Relaxed structures from a DFT study of interstitial H in amorphous In-Ga oxide (In:Ga = 1:1)

They can include metastable forms and reference structures, such as a clean host or a free molecule. Learned potentials proposed many of the starting structures, and made any amorphous part.

A periodic cell (Ga36HIn36O108, charge +1), relaxed in r2SCAN:
181
Lattice="13.1634 0 0 0 13.1634 0 0 0 13.1634" pbc="T T T"
In 8.672 6.734 0.163
O 11.794 3.115 0.391
O 11.832 10.734 0.402
Ga 2.157 0.451 0.546
In 0.713 10.141 0.471
Ga 8.56 12.182 0.495
O 7.51 5.088 0.713
O 6.716 12.566 0.732
O 2.603 9.221 0.775
O 10.329 5.502 0.88
O 10.33 8.113 0.906
O 10.161 0.086 1.037
O 6.115 2.694 1.142
O 1.602 11.993 1.074
O 3.894 0.748 1.187
O 1.175 1.866 1.231
O 9.323 2.808 1.37
Ga 5.498 5.471 1.503
Ga 4.386 2.47 1.7
O 3.947 4.309 1.718
In 2.771 7.367 1.749
Ga 5.951 8.602 1.721
In 4.875 12.025 1.696
Ga 10.835 3.791 1.915
O 9.11 11.101 1.895
O 4.82 7.181 1.963
O 7.612 7.731 1.954
Ga 11.088 6.719 2.177
In 11.23 11.62 2.268
Ga 9.715 1.125 2.505
In 9.108 9.202 2.511
O 5.765 10.255 2.516
In 7.614 3.399 2.627
O 1.813 5.759 2.62
O 7.947 1.253 2.845
O 0.386 10.246 2.769
O 12.82 12.808 2.812
O 11.782 5.066 2.91
Ga 1.307 11.924 2.934
In 0.151 1.643 3.064
O 11.182 2.249 3.094
O 6.508 5.232 3.074
Ga 2.73 4.17 3.188
O 12.643 7.39 3.158
O 3.15 11.454 3.265
O 9.78 7.369 3.439
O 3.816 2.413 3.458
Ga 7.971 6.346 3.51
Ga 0.261 5.576 3.558
O 0.969 3.553 3.71
O 9.096 4.798 3.74
O 2.414 8.447 3.721
Ga 0.584 8.745 3.769
O 5.483 12.699 3.802
O 10.707 10.101 3.865
O 10.234 12.969 3.886
O 1.721 0.303 4.222
O 7.836 9.622 4.216
Ga 6.353 10.864 4.236
Ga 3.245 10.001 4.39
O 6.62 2.862 4.53
In 3.751 0.461 4.555
In 7.143 0.756 4.657
O 3.607 4.71 4.718
Ga 4.929 3.441 5.01
In 10.969 8.314 5.024
In 10.835 1.454 5.149
O 4.957 9.857 5.12
O 12.837 1.535 5.225
O 7.528 7.101 5.209
In 9.554 11.409 5.164
O 7.549 11.93 5.251
Ga 9.951 4.976 5.421
O 0.776 5.606 5.407
O 13.009 8.69 5.534
O 8.934 1.791 5.68
In 0.292 3.506 5.82
Ga 8.015 8.788 5.834
O 4.475 1.896 5.921
O 11.182 3.622 5.936
O 11.054 6.439 5.923
O 2.412 10.362 6.003
Ga 1.103 0.478 6.059
In 2.968 5.838 6.311
O 4.781 6.929 6.298
O 9.672 9.448 6.401
O 5.731 4.437 6.525
O 8.458 4.97 6.534
Ga 6.756 6.019 6.521
Ga 5 8.686 6.574
O 13.152 12.292 6.614
In 7.468 3.153 6.738
In 0.455 10.288 6.716
O 6.968 1.03 6.793
O 10.157 12.782 6.847
O 2.904 13.046 6.754
O 1.46 2.157 6.916
In 12.893 6.519 7.051
O 6.758 9.08 7.115
Ga 8.869 0.85 7.453
In 3.418 1.854 7.668
O 1.757 6.945 7.679
O 3.164 4.3 7.824
O 13.059 4.424 7.831
In 3.407 11.317 7.824
O 5.569 11.591 7.931
In 11.161 3.425 8.097
O 4.134 9.284 8.105
Ga 6.248 0.095 8.177
O 9.233 2.567 8.202
O 12.072 10.312 8.239
In 11.814 12.559 8.236
O 6.584 6.345 8.351
H 2.191 9.25 8.368
O 1.571 9.98 8.559
Ga 6.63 10.229 8.613
O 11.814 1.526 8.675
In 5.04 4.937 8.678
O 12.2 7.524 8.737
In 10.14 9.753 8.806
O 5.05 1.234 8.904
O 6.781 3.464 8.865
O 7.898 0.305 9.005
O 9.405 7.808 9.038
In 1.346 3.62 9.136
O 8.309 10.592 9.146
O 10.393 4.963 9.281
O 2.472 1.94 9.535
Ga 2.152 6.645 9.452
Ga 10.784 6.725 9.595
O 4.014 6.699 9.695
O 0.279 12.877 9.674
Ga 4.453 8.48 9.781
In 8.641 3.737 9.914
In 7.646 7.189 9.936
O 6.27 8.88 9.931
In 0.011 9.246 9.897
O 10.551 11.895 9.863
O 3.305 12.055 9.901
Ga 5.797 2.428 10.115
Ga 12.614 1.262 10.342
O 4.563 3.785 10.42
O 1.893 5.129 10.43
In 8.538 12.27 10.523
O 1.157 7.686 10.601
Ga 1.638 12.188 10.69
O 0.087 2.899 10.804
O 6.317 11.559 10.756
O 7.867 5.393 11.008
O 3.541 9.413 10.976
O 11.322 9.457 10.961
Ga 3.186 1.82 11.199
Ga 4.672 12.247 11.193
O 10.029 3.26 11.392
O 0.618 10.812 11.444
O 4.915 1 11.501
O 7.013 2.821 11.524
O 10.883 6.768 11.483
In 11.635 11.567 11.663
O 11.74 0.518 11.786
In 7.063 9.831 11.819
O 2.06 0.441 11.868
In 3.479 4.988 11.87
O 8.092 8.024 11.854
O 8.512 0.513 12.197
In 11.21 4.777 12.15
Ga 0.895 6.819 12.243
O 8.78 10.988 12.215
Ga 6.805 4.523 12.268
O 2.759 3.086 12.469
Ga 11.309 8.378 12.487
O 0.023 5.24 12.602
In 10.265 1.695 12.741
Ga 3.87 9.68 12.704
O 5.279 5.413 12.754
O 4.147 11.529 12.839
In 6.636 1.232 12.927
In 0.66 3.228 12.85
O 2.548 6.523 12.963
O 13.069 8.176 13.073
O 5.614 9.111 13.135

A periodic cell (Ga36HIn36O108, charge +1), relaxed in HSE06:
181
Lattice="13.1634 0 0 0 13.1634 0 0 0 13.1634" pbc="T T T"
In 8.66 6.778 0.19
O 11.771 3.125 0.379
O 11.856 10.779 0.396
Ga 2.148 0.454 0.549
In 0.712 10.136 0.471
Ga 8.545 12.19 0.495
O 7.491 5.139 0.658
O 2.591 9.195 0.749
O 6.718 12.615 0.759
O 10.315 5.524 0.892
O 10.332 8.121 0.897
O 10.139 0.107 1.033
O 1.607 11.989 1.065
O 3.878 0.756 1.206
O 1.137 1.856 1.208
O 6.136 2.672 1.179
O 9.318 2.826 1.396
Ga 5.514 5.463 1.487
Ga 4.415 2.458 1.742
O 3.968 4.289 1.746
In 2.784 7.36 1.747
Ga 5.954 8.61 1.725
In 4.881 12.046 1.696
Ga 10.838 3.797 1.917
O 4.832 7.177 1.947
O 9.135 11.098 1.867
O 7.622 7.751 1.959
Ga 11.091 6.728 2.184
In 11.23 11.637 2.258
Ga 9.724 1.132 2.506
In 9.111 9.222 2.527
O 5.741 10.269 2.503
In 7.62 3.389 2.664
O 1.84 5.767 2.651
O 0.385 10.245 2.743
O 12.828 12.809 2.806
O 7.974 1.275 2.899
O 11.801 5.07 2.887
Ga 1.307 11.916 2.919
O 6.548 5.227 3.042
In 0.163 1.636 3.066
O 11.199 2.252 3.083
O 12.661 7.383 3.139
Ga 2.744 4.173 3.206
O 3.136 11.458 3.272
O 9.792 7.389 3.44
O 3.831 2.403 3.487
Ga 7.987 6.35 3.516
Ga 0.271 5.577 3.556
O 0.985 3.54 3.706
O 2.404 8.466 3.703
O 9.11 4.814 3.762
Ga 0.575 8.754 3.752
O 5.471 12.706 3.818
O 10.694 10.119 3.858
O 10.254 12.983 3.891
O 1.721 0.301 4.233
O 7.781 9.589 4.18
Ga 6.34 10.86 4.222
Ga 3.231 10.008 4.395
In 3.744 0.462 4.567
O 6.62 2.854 4.559
In 7.143 0.745 4.674
O 3.607 4.689 4.748
Ga 4.926 3.421 5.043
In 10.962 8.335 5.038
In 10.835 1.491 5.123
O 4.944 9.861 5.115
O 12.83 1.536 5.225
O 7.542 7.088 5.216
In 9.579 11.429 5.176
O 7.572 11.916 5.201
Ga 9.96 4.99 5.44
O 0.759 5.582 5.409
O 12.989 8.743 5.5
O 8.953 1.776 5.707
In 0.31 3.49 5.814
Ga 8.003 8.797 5.806
O 4.473 1.876 5.943
O 11.19 3.631 5.944
O 11.063 6.454 5.925
O 2.403 10.365 6.01
Ga 1.097 0.468 6.059
In 2.977 5.832 6.326
O 4.766 6.935 6.294
O 9.653 9.453 6.351
O 5.744 4.436 6.534
O 8.462 4.951 6.541
Ga 6.779 6.005 6.525
Ga 4.995 8.687 6.564
O 13.155 12.287 6.641
In 7.474 3.14 6.746
In 0.453 10.289 6.721
O 6.985 1.017 6.8
O 2.901 13.034 6.766
O 1.474 2.142 6.895
O 10.15 12.748 6.873
In 12.885 6.467 7.065
O 6.751 9.093 7.092
Ga 8.884 0.84 7.463
In 3.411 1.827 7.676
O 1.741 6.915 7.67
O 3.174 4.307 7.83
O 13.068 4.385 7.833
In 3.417 11.316 7.822
O 5.578 11.598 7.943
In 11.166 3.401 8.091
O 4.134 9.296 8.094
Ga 6.258 0.1 8.192
O 9.24 2.556 8.213
In 11.806 12.54 8.245
O 6.588 6.354 8.341
O 12.065 10.294 8.255
H 2.192 9.251 8.353
O 1.562 9.963 8.553
Ga 6.645 10.228 8.593
O 11.797 1.503 8.675
In 5.047 4.952 8.672
O 12.22 7.482 8.746
O 5.06 1.243 8.909
O 6.792 3.459 8.858
In 10.158 9.768 8.919
O 7.911 0.285 9.006
In 1.363 3.628 9.147
O 9.425 7.82 9.059
O 10.392 4.952 9.246
O 8.312 10.588 9.158
Ga 2.158 6.649 9.443
O 2.485 1.953 9.534
Ga 10.789 6.705 9.585
O 4.011 6.724 9.653
O 0.255 12.865 9.698
Ga 4.459 8.494 9.768
In 8.648 3.745 9.896
In 7.654 7.2 9.916
O 6.277 8.881 9.909
In 0.019 9.228 9.895
O 10.55 11.878 9.892
O 3.3 12.048 9.9
Ga 5.788 2.455 10.107
Ga 12.598 1.26 10.337
O 4.578 3.823 10.408
O 1.904 5.138 10.422
In 8.526 12.268 10.536
O 1.169 7.684 10.601
Ga 1.635 12.179 10.685
O 0.101 2.879 10.79
O 6.308 11.558 10.768
O 7.83 5.391 10.938
O 3.576 9.42 10.983
O 11.334 9.453 10.963
Ga 3.173 1.797 11.204
Ga 4.666 12.243 11.198
O 10.001 3.29 11.409
O 0.62 10.802 11.434
O 4.901 0.997 11.506
O 6.984 2.835 11.528
O 10.877 6.757 11.471
In 11.676 11.585 11.662
O 11.71 0.533 11.777
O 8.072 8.014 11.845
In 7.045 9.82 11.804
O 2.062 0.42 11.87
In 3.459 4.968 11.875
O 8.5 0.524 12.193
Ga 6.793 4.559 12.224
In 11.182 4.792 12.183
Ga 0.891 6.809 12.239
O 8.727 10.994 12.219
O 2.724 3.08 12.442
Ga 11.307 8.355 12.473
O 0.008 5.228 12.568
In 10.244 1.708 12.735
Ga 3.877 9.683 12.713
In 0.634 3.221 12.832
O 5.249 5.384 12.751
In 6.631 1.253 12.917
O 4.162 11.528 12.852
O 2.524 6.488 12.981
O 13.063 8.176 13.052
O 5.62 9.115 13.14

A periodic cell (Ga36In36O108), relaxed in r2SCAN:
180
Lattice="13.1634 0 0 0 13.1634 0 0 0 13.1634" pbc="T T T"
In 8.67 6.737 0.142
O 11.775 3.121 0.388
O 11.825 10.728 0.398
Ga 2.131 0.428 0.525
In 0.714 10.138 0.48
Ga 8.54 12.181 0.496
O 7.494 5.098 0.681
O 2.604 9.209 0.77
O 6.704 12.585 0.754
O 10.314 5.504 0.872
O 10.337 8.115 0.889
O 10.149 0.085 1.039
O 1.615 11.975 1.098
O 3.871 0.743 1.177
O 1.154 1.851 1.21
O 6.107 2.679 1.168
O 9.305 2.805 1.371
Ga 5.492 5.448 1.494
Ga 4.382 2.441 1.73
O 3.94 4.278 1.731
In 2.763 7.354 1.74
Ga 5.946 8.585 1.708
In 4.858 12.026 1.704
Ga 10.813 3.794 1.915
O 7.613 7.718 1.929
O 9.094 11.101 1.894
O 4.816 7.161 1.958
Ga 11.091 6.727 2.16
In 11.217 11.612 2.26
Ga 9.714 1.115 2.512
In 9.108 9.196 2.492
O 5.753 10.243 2.488
In 7.603 3.375 2.646
O 1.806 5.743 2.612
O 0.392 10.238 2.784
O 12.809 12.803 2.785
O 7.949 1.24 2.863
O 11.787 5.071 2.882
Ga 1.298 11.917 2.951
In 0.136 1.633 3.052
O 11.169 2.251 3.094
O 6.516 5.216 3.057
Ga 2.714 4.152 3.187
O 12.637 7.396 3.174
O 3.152 11.449 3.287
O 9.778 7.359 3.422
O 3.807 2.374 3.484
Ga 7.982 6.332 3.483
Ga 0.254 5.579 3.552
O 0.96 3.534 3.699
O 9.103 4.778 3.724
O 2.412 8.422 3.703
Ga 0.587 8.749 3.806
O 10.705 10.091 3.836
O 5.483 12.678 3.807
O 10.236 12.96 3.892
O 1.703 0.283 4.216
O 7.806 9.579 4.168
Ga 6.356 10.838 4.212
Ga 3.247 9.971 4.384
O 6.598 2.834 4.538
In 3.735 0.391 4.596
In 7.14 0.727 4.669
O 3.589 4.676 4.722
Ga 4.896 3.388 5.019
In 10.981 8.314 5.015
O 4.97 9.816 5.083
In 10.824 1.442 5.161
O 12.826 1.527 5.212
O 7.528 7.072 5.181
In 9.576 11.392 5.177
O 7.562 11.894 5.229
Ga 9.941 4.964 5.417
O 0.764 5.588 5.391
O 13.012 8.691 5.564
O 8.92 1.783 5.683
In 0.294 3.486 5.815
Ga 8.02 8.765 5.79
O 4.464 1.846 5.943
O 11.171 3.611 5.932
O 11.043 6.428 5.907
O 2.419 10.288 5.991
Ga 1.076 0.438 6.054
In 2.96 5.825 6.303
O 4.783 6.907 6.266
O 9.662 9.434 6.344
O 5.712 4.414 6.516
O 8.44 4.95 6.517
Ga 6.736 6.002 6.491
Ga 5.006 8.665 6.548
O 13.1 12.261 6.562
In 7.448 3.134 6.738
O 6.963 0.999 6.802
In 0.51 10.266 6.817
O 2.877 12.979 6.751
O 1.453 2.119 6.903
O 10.144 12.782 6.85
In 12.886 6.52 7.031
O 6.774 9.05 7.08
Ga 8.857 0.842 7.466
O 1.744 6.921 7.647
In 3.389 1.762 7.679
O 3.149 4.293 7.815
O 13.056 4.407 7.812
In 3.319 11.206 7.892
O 5.545 11.576 7.943
In 11.159 3.418 8.093
O 4.225 9.274 8.096
Ga 6.232 0.068 8.193
O 9.224 2.565 8.198
O 11.996 10.294 8.212
In 11.812 12.525 8.227
O 6.577 6.339 8.324
Ga 6.602 10.191 8.57
O 11.786 1.512 8.665
In 5.025 4.941 8.656
O 12.236 7.502 8.741
O 1.495 10.382 8.679
O 5.049 1.234 8.909
O 6.774 3.456 8.858
In 10.134 9.76 8.923
O 7.886 0.304 9.017
O 9.416 7.799 9.039
In 1.356 3.639 9.125
O 8.271 10.574 9.16
O 10.395 4.962 9.277
Ga 2.133 6.689 9.425
O 2.456 1.945 9.536
Ga 10.809 6.725 9.586
O 3.994 6.707 9.688
O 0.22 12.879 9.702
Ga 4.426 8.488 9.769
In 0.1 9.322 9.847
In 8.631 3.739 9.901
In 7.639 7.192 9.907
O 6.26 8.869 9.931
O 10.529 11.893 9.884
O 3.345 12.123 9.916
Ga 5.773 2.439 10.114
Ga 12.585 1.275 10.338
O 4.572 3.823 10.403
O 1.863 5.167 10.408
In 8.511 12.264 10.536
O 1.169 7.723 10.602
Ga 1.632 12.115 10.588
O 0.063 2.914 10.785
O 6.321 11.588 10.81
O 11.364 9.461 10.94
O 7.842 5.397 10.979
O 3.559 9.462 10.967
Ga 3.139 1.765 11.206
Ga 4.668 12.255 11.223
O 10.002 3.27 11.397
O 4.895 1.017 11.517
O 6.994 2.825 11.522
O 10.884 6.773 11.477
O 0.621 10.824 11.491
In 11.668 11.587 11.659
O 2.024 0.393 11.85
O 11.715 0.541 11.793
In 3.455 4.987 11.835
O 8.101 8.025 11.83
In 7.05 9.821 11.801
In 11.201 4.78 12.143
O 8.493 0.516 12.205
Ga 6.782 4.536 12.241
Ga 0.889 6.822 12.223
O 8.761 10.979 12.225
O 2.725 3.085 12.428
Ga 11.327 8.389 12.47
O 0.015 5.242 12.592
In 10.238 1.702 12.746
Ga 3.871 9.677 12.705
In 0.639 3.223 12.837
O 5.246 5.391 12.753
In 6.619 1.238 12.927
O 4.15 11.521 12.865
O 2.537 6.513 12.954
O 13.072 8.165 13.088
O 5.608 9.077 13.118

A periodic cell (Ga36HIn36O108, charge +1), relaxed in r2SCAN:
181
Lattice="13.1634 0 0 0 13.1634 0 0 0 13.1634" pbc="T T T"
In 8.688 6.78 0.139
O 11.774 10.697 0.34
O 11.77 3.156 0.404
In 0.688 10.133 0.468
Ga 8.556 12.2 0.505
Ga 2.119 0.449 0.595
O 7.489 5.15 0.646
O 2.592 9.194 0.706
O 6.7 12.59 0.733
O 10.309 5.532 0.891
O 10.343 8.148 0.889
O 10.169 0.09 1.05
O 1.492 12.016 1.092
O 3.881 0.767 1.167
O 1.148 1.885 1.24
O 6.121 2.718 1.184
O 9.305 2.822 1.391
Ga 5.513 5.439 1.465
Ga 4.391 2.462 1.729
O 3.941 4.287 1.742
In 2.751 7.313 1.688
Ga 5.946 8.58 1.694
In 4.87 12.05 1.701
Ga 10.811 3.824 1.946
O 4.819 7.15 1.882
O 7.614 7.745 1.895
O 9.087 11.116 1.903
Ga 11.11 6.769 2.161
In 11.234 11.582 2.248
Ga 9.72 1.116 2.524
O 1.755 5.706 2.545
In 9.081 9.214 2.507
O 5.646 10.201 2.524
O 0.311 10.177 2.619
In 7.611 3.37 2.683
O 7.943 1.233 2.856
O 11.801 5.114 2.885
O 12.783 12.765 2.904
O 6.537 5.221 3.039
Ga 1.253 11.834 3.005
In 0.137 1.613 3.071
O 11.173 2.26 3.098
O 3.198 11.501 3.079
Ga 2.68 4.156 3.171
O 12.628 7.475 3.244
O 9.752 7.363 3.409
O 3.847 2.357 3.488
Ga 7.999 6.326 3.481
Ga 0.246 5.685 3.563
O 2.455 8.352 3.565
O 0.981 3.491 3.723
O 9.111 4.765 3.74
O 10.681 10.095 3.848
O 5.503 12.671 3.817
Ga 0.655 8.895 3.907
O 10.21 12.976 3.911
O 7.701 9.553 4.144
Ga 3.238 9.972 4.096
O 1.725 0.258 4.235
Ga 6.301 10.851 4.233
In 3.746 0.4 4.553
O 6.59 2.819 4.564
In 7.168 0.706 4.675
O 3.585 4.665 4.699
O 1.608 10.398 4.949
Ga 4.869 3.357 5.011
In 10.979 8.289 4.988
In 10.823 1.461 5.16
O 12.824 1.531 5.221
O 7.527 7.067 5.178
O 4.77 9.963 5.153
In 9.581 11.409 5.198
O 7.549 11.865 5.259
Ga 9.928 4.958 5.441
O 0.78 5.596 5.378
O 8.912 1.784 5.687
O 12.96 8.566 5.676
In 0.314 3.488 5.805
Ga 8.013 8.766 5.763
O 11.162 3.605 5.935
O 11.008 6.42 5.932
Ga 1.063 0.426 6.034
O 4.437 1.816 5.96
O 4.771 6.934 6.216
In 2.958 5.812 6.271
O 9.641 9.437 6.327
O 5.682 4.421 6.511
O 8.411 4.951 6.53
Ga 6.716 6.006 6.479
Ga 4.974 8.689 6.493
O 13.062 12.306 6.595
In 7.429 3.133 6.721
In 0.45 10.311 6.7
O 6.956 0.995 6.807
O 2.87 12.851 6.784
O 1.47 2.08 6.89
O 10.126 12.78 6.875
In 12.887 6.584 6.984
O 6.732 9.099 7.024
Ga 8.859 0.859 7.47
O 1.763 6.959 7.589
In 3.368 1.708 7.693
O 3.116 4.31 7.817
O 13.074 4.413 7.785
O 4.153 9.275 8.047
O 5.54 11.577 8.014
In 11.171 3.442 8.088
In 3.356 11.281 8.103
Ga 6.241 0.077 8.2
O 9.226 2.58 8.196
O 11.999 10.31 8.2
In 11.802 12.563 8.243
O 6.524 6.38 8.311
O 1.55 10.238 8.45
Ga 6.645 10.199 8.537
In 5.022 4.89 8.629
O 11.785 1.534 8.68
O 6.747 3.438 8.849
O 12.33 7.452 8.818
O 5.021 1.182 8.946
In 10.14 9.779 8.932
O 7.887 0.318 9.027
O 9.448 7.804 9.002
In 1.345 3.642 9.125
O 8.269 10.557 9.222
O 10.404 4.969 9.287
Ga 2.109 6.681 9.346
O 2.435 1.929 9.549
Ga 10.83 6.73 9.597
Ga 4.5 8.382 9.625
O 3.979 6.649 9.656
O 0.233 12.895 9.73
In 0.09 9.349 9.756
In 8.636 3.726 9.895
In 7.67 7.189 9.867
O 6.239 8.892 9.9
O 10.521 11.916 9.873
Ga 5.768 2.424 10.121
O 3.317 12.032 10.08
Ga 12.578 1.303 10.35
O 4.505 3.766 10.378
O 1.787 5.229 10.394
O 1.361 7.877 10.589
In 8.521 12.306 10.554
O 0.075 2.93 10.798
O 6.328 11.618 10.85
Ga 1.602 12.241 10.751
O 7.831 5.396 10.92
O 11.371 9.474 10.893
H 2.613 8.729 10.977
O 3.52 9.184 11.004
Ga 3.146 1.862 11.224
Ga 4.716 12.349 11.286
O 9.992 3.284 11.415
O 6.996 2.842 11.511
O 10.847 6.804 11.488
O 0.644 10.81 11.453
O 4.897 1.072 11.553
In 11.652 11.596 11.641
O 11.715 0.549 11.797
In 3.448 5.021 11.787
O 8.099 8.031 11.787
In 7.106 9.844 11.777
O 2.034 0.489 11.911
O 8.508 0.541 12.228
Ga 6.796 4.564 12.214
In 11.173 4.809 12.161
Ga 0.882 6.824 12.161
O 8.799 11.009 12.224
O 2.702 3.16 12.441
Ga 11.318 8.441 12.461
O 13.158 5.27 12.559
O 5.235 5.369 12.718
In 10.259 1.726 12.772
Ga 3.913 9.707 12.763
O 4.124 11.53 12.849
In 0.625 3.255 12.861
O 2.534 6.544 12.888
In 6.662 1.287 12.964
O 13.076 8.175 13.001
O 5.639 9.121 13.092

A periodic cell (Ga36HIn36O108, charge +1), relaxed in HSE06:
181
Lattice="13.1634 0 0 0 13.1634 0 0 0 13.1634" pbc="T T T"
In 8.667 6.819 0.16
O 11.747 3.169 0.391
O 11.812 10.766 0.366
In 0.685 10.128 0.485
Ga 8.532 12.214 0.511
Ga 2.107 0.463 0.59
O 7.463 5.198 0.595
O 2.581 9.175 0.675
O 6.691 12.639 0.757
O 10.286 5.554 0.891
O 10.351 8.155 0.874
O 10.142 0.117 1.047
O 1.519 12.012 1.076
O 3.861 0.78 1.19
O 1.107 1.882 1.212
O 6.136 2.704 1.216
O 9.298 2.841 1.413
Ga 5.527 5.436 1.449
In 2.764 7.311 1.684
Ga 5.946 8.592 1.684
In 4.861 12.067 1.699
Ga 4.412 2.457 1.768
O 3.957 4.274 1.777
Ga 10.808 3.838 1.943
O 4.83 7.15 1.862
O 7.622 7.779 1.88
O 9.099 11.126 1.888
Ga 11.106 6.785 2.155
In 11.225 11.619 2.249
Ga 9.725 1.134 2.524
In 9.078 9.239 2.514
O 5.636 10.22 2.496
O 1.771 5.723 2.577
O 0.348 10.189 2.638
In 7.611 3.362 2.722
O 11.823 5.134 2.842
O 7.967 1.258 2.909
O 12.8 12.785 2.867
O 6.577 5.223 3.009
Ga 1.265 11.849 2.973
In 0.14 1.621 3.065
O 11.184 2.276 3.089
O 3.194 11.501 3.086
Ga 2.687 4.172 3.192
O 12.627 7.493 3.245
O 9.75 7.381 3.396
O 3.867 2.344 3.519
Ga 8.019 6.325 3.491
O 2.46 8.363 3.54
Ga 0.243 5.718 3.563
O 1.006 3.466 3.728
O 9.126 4.773 3.758
O 10.678 10.115 3.827
O 5.492 12.677 3.828
Ga 0.67 8.906 3.926
O 10.237 12.995 3.914
O 7.652 9.522 4.108
Ga 3.235 9.973 4.101
Ga 6.294 10.851 4.208
O 1.728 0.232 4.252
In 3.742 0.406 4.551
O 6.584 2.811 4.599
In 7.166 0.697 4.692
O 3.576 4.644 4.735
In 10.974 8.303 4.978
O 1.635 10.341 5.007
In 10.823 1.509 5.134
Ga 4.857 3.334 5.053
O 4.779 9.954 5.132
O 12.818 1.531 5.218
O 7.539 7.053 5.184
In 9.606 11.427 5.2
O 7.575 11.854 5.199
O 0.762 5.582 5.373
Ga 9.931 4.965 5.461
O 8.927 1.762 5.712
O 12.938 8.579 5.677
Ga 8 8.772 5.731
In 0.343 3.474 5.802
O 11.166 3.61 5.94
O 11.011 6.431 5.919
Ga 1.045 0.408 6.031
O 4.422 1.787 5.986
O 4.766 6.943 6.209
In 2.966 5.829 6.28
O 9.627 9.436 6.252
O 5.688 4.417 6.524
O 8.408 4.93 6.531
Ga 6.728 5.994 6.484
Ga 4.981 8.694 6.482
O 13.062 12.286 6.619
In 7.432 3.117 6.733
In 0.446 10.296 6.723
O 6.97 0.977 6.815
O 2.86 12.813 6.819
O 1.49 2.054 6.87
O 10.116 12.737 6.903
In 12.881 6.574 6.973
O 6.737 9.109 7.01
Ga 8.876 0.846 7.478
O 1.744 6.959 7.577
In 3.355 1.611 7.707
O 3.107 4.371 7.829
O 13.086 4.376 7.776
O 4.153 9.275 8.033
O 5.552 11.57 8.032
In 11.181 3.417 8.08
In 3.358 11.256 8.12
Ga 6.257 0.068 8.215
O 9.234 2.567 8.205
O 11.989 10.296 8.234
O 6.526 6.381 8.304
In 11.79 12.539 8.257
O 1.545 10.224 8.464
Ga 6.668 10.197 8.528
In 5.022 4.9 8.622
O 11.769 1.508 8.679
O 6.755 3.429 8.843
O 12.334 7.428 8.808
O 7.906 0.289 9.026
O 5.035 1.173 8.955
O 9.462 7.815 9.024
In 10.159 9.785 9.049
In 1.371 3.655 9.118
O 10.396 4.956 9.242
O 8.277 10.546 9.247
Ga 2.112 6.68 9.331
O 2.457 1.949 9.542
O 3.975 6.668 9.627
Ga 10.833 6.705 9.57
Ga 4.505 8.388 9.611
O 0.219 12.885 9.747
In 0.097 9.337 9.767
In 8.642 3.732 9.876
In 7.676 7.193 9.851
O 6.244 8.889 9.881
O 10.527 11.903 9.92
Ga 5.758 2.441 10.112
O 3.312 12.025 10.084
Ga 12.567 1.299 10.342
O 4.516 3.794 10.365
O 1.795 5.234 10.386
O 1.359 7.865 10.585
In 8.516 12.306 10.573
O 0.094 2.911 10.775
Ga 1.598 12.233 10.751
O 7.796 5.39 10.861
O 11.388 9.472 10.921
O 6.32 11.617 10.86
H 2.63 8.727 10.974
O 3.528 9.177 11.001
Ga 3.136 1.85 11.227
Ga 4.714 12.351 11.289
O 9.97 3.31 11.422
O 6.969 2.852 11.512
O 10.851 6.784 11.461
O 0.642 10.808 11.456
O 4.882 1.073 11.557
In 11.689 11.618 11.664
O 11.695 0.57 11.792
In 3.429 5.007 11.785
O 8.086 8.025 11.774
In 7.094 9.836 11.763
O 2.035 0.479 11.907
O 8.494 0.555 12.226
Ga 6.78 4.591 12.175
In 11.147 4.82 12.186
Ga 0.882 6.815 12.156
O 8.749 11.017 12.238
O 2.672 3.158 12.417
Ga 11.322 8.387 12.441
O 13.142 5.261 12.525
O 5.205 5.333 12.717
In 10.239 1.741 12.764
In 0.599 3.251 12.834
Ga 3.912 9.712 12.761
O 2.515 6.513 12.903
O 4.137 11.529 12.854
In 6.653 1.311 12.956
O 13.074 8.17 12.994
O 5.635 9.125 13.081
